Relaxed structures: Pb(111) on CaZrO3(001) (orthorhombic perovskite structure)

The metal film is strained to fit the substrate, and the learned potential PET-MAD placed it. DFT then relaxed the substrate's upper half and the film's two nearest planes, with the rest of the film rigid.

The interface (24 Ca, 72 O, 56 Pb and 24 Zr atoms), relaxed in r2SCAN+rVV10:
176
Lattice="5.7553 0 0 0 23.9725 0 0 0 32.758" pbc="T T F"
O 4.909 0.064 5.5
O 4.909 3.932 5.5
O 4.909 8.054 5.5
O 4.909 11.922 5.5
O 4.909 16.045 5.5
O 4.909 19.913 5.5
O 2.657 5.993 5.687
O 2.657 13.984 5.687
O 2.657 21.974 5.687
Ca 0.3 5.993 6.01
Ca 0.3 13.984 6.01
Ca 0.3 21.975 6.01
Ca 0.242 1.998 6.229
Ca 0.242 9.988 6.229
Ca 0.242 17.979 6.229
O 2.628 1.997 6.313
Zr 3.162 4.067 6.335
Zr 3.163 7.918 6.335
O 2.628 9.988 6.313
Zr 3.162 12.058 6.335
Zr 3.163 15.909 6.335
O 2.628 17.979 6.313
Zr 3.162 20.049 6.335
Zr 3.163 23.9 6.335
O 1.221 4.354 7.431
O 1.222 7.632 7.431
O 1.221 12.345 7.431
O 1.222 15.623 7.431
O 1.221 20.335 7.431
O 1.222 23.614 7.431
O 3.927 4.357 8.133
O 3.927 7.628 8.133
O 3.927 12.348 8.133
O 3.927 15.619 8.133
O 3.927 20.339 8.133
O 3.927 23.61 8.133
O 5.479 1.997 8.465
O 5.479 9.988 8.465
O 5.479 17.979 8.465
Zr 0.063 0.003 9.065
Zr 0.062 3.992 9.065
Ca 2.573 5.993 9.084
Zr 0.063 7.994 9.065
Zr 0.062 11.983 9.065
Ca 2.573 13.983 9.084
Zr 0.063 15.985 9.065
Zr 0.062 19.974 9.065
Ca 2.573 21.974 9.084
Ca 3.201 1.997 9.221
Ca 3.201 9.988 9.221
Ca 3.201 17.979 9.221
O 0.223 5.993 9.666
O 0.223 13.984 9.666
O 0.223 21.975 9.666
O 1.729 0.461 10.206
O 1.729 3.535 10.206
O 1.729 8.452 10.206
O 1.729 11.525 10.206
O 1.729 16.442 10.206
O 1.729 19.516 10.206
O 4.588 0.499 10.787
O 4.603 3.53 10.796
O 4.603 8.453 10.796
O 4.589 11.485 10.788
O 4.597 16.46 10.777
O 4.598 19.5 10.778
O 3.114 5.991 11.339
O 3.121 13.967 11.335
O 3.12 21.989 11.335
Ca 0.295 1.988 11.833
Ca 0.295 9.995 11.835
Ca 0.301 17.977 11.841
Zr 2.932 0 11.92
Zr 2.923 3.98 11.914
Ca 5.448 5.993 11.893
Zr 2.923 8.003 11.914
Zr 2.932 11.983 11.922
Ca 5.456 14.035 11.922
Zr 2.934 15.995 11.933
Zr 2.933 19.96 11.934
Ca 5.455 21.916 11.919
O 2.588 2.006 12.512
O 2.591 9.976 12.513
O 2.642 17.978 12.54
O 1.05 15.636 12.828
O 1.05 20.32 12.831
O 1.044 4.384 12.873
O 1.045 7.599 12.873
O 1.036 12.345 12.857
O 1.035 23.607 12.855
O 4.021 4.312 13.62
O 4.022 7.664 13.618
O 4.091 15.575 13.556
O 4.088 20.378 13.557
O 4.005 12.275 13.655
O 4.004 23.682 13.654
O 5.535 2.015 14.366
O 5.535 9.963 14.362
O 5.554 17.978 14.376
Zr 0.203 4.049 14.616
Zr 0.204 7.93 14.618
Zr 0.215 12.03 14.61
Zr 0.28 15.941 14.638
Zr 0.277 20.014 14.639
Zr 0.212 23.92 14.606
Ca 3.147 2.024 14.728
Ca 3.149 9.949 14.729
Ca 3.169 17.98 14.794
Ca 3.125 5.989 14.979
Ca 3.178 14.021 15.028
Ca 3.173 21.934 15.026
O 5.516 5.988 15.202
O 5.629 13.967 15.16
O 5.618 21.987 15.164
O 2.026 16.069 15.471
O 2.022 19.893 15.476
O 1.924 0.222 15.606
O 1.942 3.939 15.592
O 1.942 8.029 15.594
O 1.921 11.739 15.611
Pb 4.617 16.252 17.833
Pb 4.622 19.606 17.832
Pb 1.845 0.638 17.974
Pb 4.778 2.471 17.968
Pb 1.914 4.14 18.037
Pb 1.907 7.757 18.046
Pb 4.771 9.409 17.952
Pb 1.837 11.254 17.974
Pb 4.705 12.852 18.007
Pb 4.715 22.997 18.021
Pb 4.822 5.938 18.083
Pb 1.722 17.921 18.471
Pb 1.745 14.594 18.562
Pb 1.753 21.252 18.553
Pb 4.646 17.919 20.595
Pb 4.621 0.787 20.783
Pb 4.623 11.082 20.766
Pb 4.638 14.527 20.832
Pb 4.638 21.309 20.84
Pb 4.583 4.191 20.862
Pb 4.582 7.684 20.851
Pb 1.702 5.934 21.449
Pb 1.751 12.809 21.442
Pb 1.751 23.017 21.444
Pb 1.718 2.475 21.487
Pb 1.719 9.386 21.483
Pb 1.744 16.234 21.484
Pb 1.748 19.585 21.48
Pb 0.823 0.788 24.29
Pb 3.7 2.5 24.29
Pb 0.823 4.212 24.29
Pb 3.7 5.925 24.29
Pb 0.823 7.637 24.29
Pb 3.7 9.349 24.29
Pb 0.823 11.062 24.29
Pb 3.7 12.774 24.29
Pb 0.823 14.486 24.29
Pb 3.7 16.199 24.29
Pb 0.823 17.911 24.29
Pb 3.7 19.623 24.29
Pb 0.823 21.336 24.29
Pb 3.7 23.048 24.29
Pb 2.741 0.788 27.15
Pb 5.619 2.5 27.15
Pb 2.741 4.212 27.15
Pb 5.619 5.925 27.15
Pb 2.741 7.637 27.15
Pb 5.619 9.349 27.15
Pb 2.741 11.062 27.15
Pb 5.619 12.774 27.15
Pb 2.741 14.486 27.15
Pb 5.619 16.199 27.15
Pb 2.741 17.911 27.15
Pb 5.619 19.623 27.15
Pb 2.741 21.336 27.15
Pb 5.619 23.048 27.15

The strained film alone (56 Pb atoms), relaxed in r2SCAN+rVV10:
56
Lattice="5.7553 0 0 0 23.9725 0 0 0 32.758" pbc="T T F"
Pb 4.649 2.502 17.827
Pb 4.647 5.929 17.838
Pb 4.647 9.354 17.828
Pb 4.647 12.765 17.799
Pb 4.647 16.198 17.824
Pb 4.649 19.619 17.822
Pb 4.652 23.052 17.806
Pb 1.768 0.789 18.466
Pb 1.763 4.207 18.479
Pb 1.76 7.659 18.493
Pb 1.761 11.076 18.485
Pb 1.758 14.506 18.465
Pb 1.76 17.922 18.467
Pb 1.763 21.336 18.468
Pb 4.609 0.778 20.69
Pb 4.613 4.214 20.702
Pb 4.617 7.651 20.705
Pb 4.614 11.088 20.692
Pb 4.607 14.5 20.67
Pb 4.605 17.916 20.685
Pb 4.603 21.334 20.68
Pb 1.714 2.501 21.413
Pb 1.72 5.94 21.425
Pb 1.718 9.378 21.404
Pb 1.716 12.802 21.424
Pb 1.711 16.217 21.42
Pb 1.707 19.628 21.422
Pb 1.709 23.046 21.424
Pb 0.823 0.788 24.29
Pb 3.7 2.5 24.29
Pb 0.823 4.212 24.29
Pb 3.7 5.925 24.29
Pb 0.823 7.637 24.29
Pb 3.7 9.349 24.29
Pb 0.823 11.062 24.29
Pb 3.7 12.774 24.29
Pb 0.823 14.486 24.29
Pb 3.7 16.199 24.29
Pb 0.823 17.911 24.29
Pb 3.7 19.623 24.29
Pb 0.823 21.336 24.29
Pb 3.7 23.048 24.29
Pb 2.741 0.788 27.15
Pb 5.619 2.5 27.15
Pb 2.741 4.212 27.15
Pb 5.619 5.925 27.15
Pb 2.741 7.637 27.15
Pb 5.619 9.349 27.15
Pb 2.741 11.062 27.15
Pb 5.619 12.774 27.15
Pb 2.741 14.486 27.15
Pb 5.619 16.199 27.15
Pb 2.741 17.911 27.15
Pb 5.619 19.623 27.15
Pb 2.741 21.336 27.15
Pb 5.619 23.048 27.15

The substrate's slab alone (24 Ca, 72 O and 24 Zr atoms), relaxed in r2SCAN+rVV10:
120
Lattice="5.7553 0 0 0 23.9725 0 0 0 32.758" pbc="T T F"
O 4.909 0.064 5.5
O 4.909 3.932 5.5
O 4.909 8.054 5.5
O 4.909 11.922 5.5
O 4.909 16.045 5.5
O 4.909 19.913 5.5
O 2.657 5.993 5.687
O 2.657 13.984 5.687
O 2.657 21.974 5.687
Ca 0.3 5.993 6.01
Ca 0.3 13.984 6.01
Ca 0.3 21.975 6.01
Ca 0.242 1.998 6.229
Ca 0.242 9.988 6.229
Ca 0.242 17.979 6.229
O 2.628 1.997 6.313
Zr 3.162 4.067 6.335
Zr 3.163 7.918 6.335
O 2.628 9.988 6.313
Zr 3.162 12.058 6.335
Zr 3.163 15.909 6.335
O 2.628 17.979 6.313
Zr 3.162 20.049 6.335
Zr 3.163 23.9 6.335
O 1.221 4.354 7.431
O 1.222 7.632 7.431
O 1.221 12.345 7.431
O 1.222 15.623 7.431
O 1.221 20.335 7.431
O 1.222 23.614 7.431
O 3.927 4.357 8.133
O 3.927 7.628 8.133
O 3.927 12.348 8.133
O 3.927 15.619 8.133
O 3.927 20.339 8.133
O 3.927 23.61 8.133
O 5.479 1.997 8.465
O 5.479 9.988 8.465
O 5.479 17.979 8.465
Zr 0.063 0.003 9.065
Zr 0.062 3.992 9.065
Ca 2.573 5.993 9.084
Zr 0.063 7.994 9.065
Zr 0.062 11.983 9.065
Ca 2.573 13.983 9.084
Zr 0.063 15.985 9.065
Zr 0.062 19.974 9.065
Ca 2.573 21.974 9.084
Ca 3.201 1.997 9.221
Ca 3.201 9.988 9.221
Ca 3.201 17.979 9.221
O 0.223 5.993 9.666
O 0.223 13.984 9.666
O 0.223 21.975 9.666
O 1.729 0.461 10.206
O 1.729 3.535 10.206
O 1.729 8.452 10.206
O 1.729 11.525 10.206
O 1.729 16.442 10.206
O 1.729 19.516 10.206
O 4.596 0.498 10.775
O 4.596 3.496 10.774
O 4.596 8.489 10.775
O 4.596 11.487 10.774
O 4.596 16.48 10.775
O 4.596 19.477 10.774
O 3.119 5.993 11.332
O 3.119 13.984 11.332
O 3.119 21.974 11.332
Ca 0.329 1.997 11.775
Ca 0.329 9.988 11.775
Ca 0.329 17.979 11.775
Zr 2.949 0.008 11.929
Zr 2.949 3.987 11.929
Ca 5.46 5.993 11.925
Zr 2.949 7.999 11.929
Zr 2.949 11.978 11.929
Ca 5.46 13.984 11.925
Zr 2.949 15.99 11.929
Zr 2.949 19.969 11.929
Ca 5.46 21.975 11.925
O 2.605 1.997 12.541
O 2.605 9.988 12.541
O 2.605 17.979 12.541
O 1.059 4.358 12.864
O 1.059 7.627 12.864
O 1.059 12.349 12.864
O 1.059 15.618 12.864
O 1.059 20.34 12.864
O 1.059 23.609 12.864
O 4.115 4.352 13.559
O 4.115 7.634 13.559
O 4.115 12.343 13.559
O 4.115 15.625 13.559
O 4.115 20.334 13.559
O 4.115 23.616 13.559
O 5.518 1.997 14.689
Zr 0.298 4.066 14.661
Zr 0.298 7.919 14.661
O 5.518 9.988 14.689
Zr 0.298 12.057 14.661
Zr 0.298 15.91 14.661
O 5.518 17.979 14.689
Zr 0.298 20.048 14.661
Zr 0.298 23.901 14.661
Ca 3.133 1.997 14.77
Ca 3.133 9.988 14.77
Ca 3.133 17.979 14.77
Ca 3.19 5.993 14.979
Ca 3.19 13.983 14.979
Ca 3.19 21.974 14.979
O 5.546 5.993 15.306
O 5.546 13.983 15.306
O 5.546 21.974 15.306
O 2.046 0.061 15.495
O 2.046 3.934 15.495
O 2.046 8.052 15.495
O 2.046 11.925 15.495
O 2.046 16.042 15.495
O 2.046 19.915 15.495

The strained film alone (56 Pb atoms), relaxed in r2SCAN+rVV10:
56
Lattice="5.7553 0 0 0 23.9725 0 0 0 32.758" pbc="T T F"
Pb 2.962 0.765 17.398
Pb 0.084 2.477 17.398
Pb 2.962 4.19 17.398
Pb 0.084 5.902 17.398
Pb 2.962 7.614 17.398
Pb 0.084 9.327 17.398
Pb 2.962 11.039 17.398
Pb 0.084 12.751 17.398
Pb 2.962 14.464 17.398
Pb 0.084 16.176 17.398
Pb 2.962 17.888 17.398
Pb 0.084 19.601 17.398
Pb 2.962 21.313 17.398
Pb 0.084 23.025 17.398
Pb 4.856 0.759 20.204
Pb 1.979 2.472 20.204
Pb 4.856 4.184 20.204
Pb 1.979 5.896 20.204
Pb 4.856 7.609 20.204
Pb 1.979 9.321 20.204
Pb 4.856 11.033 20.204
Pb 1.979 12.746 20.204
Pb 4.856 14.458 20.204
Pb 1.979 16.17 20.204
Pb 4.856 17.883 20.204
Pb 1.979 19.595 20.204
Pb 4.856 21.307 20.204
Pb 1.979 23.02 20.204
Pb 1.085 0.762 23.307
Pb 3.962 2.474 23.307
Pb 1.085 4.186 23.307
Pb 3.962 5.899 23.307
Pb 1.085 7.611 23.307
Pb 3.962 9.323 23.307
Pb 1.085 11.036 23.307
Pb 3.962 12.748 23.307
Pb 1.085 14.46 23.307
Pb 3.962 16.173 23.307
Pb 1.085 17.885 23.307
Pb 3.962 19.597 23.307
Pb 1.085 21.31 23.307
Pb 3.962 23.022 23.307
Pb 3.003 0.762 26.167
Pb 0.125 2.474 26.167
Pb 3.003 4.187 26.167
Pb 0.125 5.899 26.167
Pb 3.003 7.611 26.167
Pb 0.125 9.323 26.167
Pb 3.003 11.036 26.167
Pb 0.125 12.748 26.167
Pb 3.003 14.46 26.167
Pb 0.125 16.173 26.167
Pb 3.003 17.885 26.167
Pb 0.125 19.597 26.167
Pb 3.003 21.31 26.167
Pb 0.125 23.022 26.167
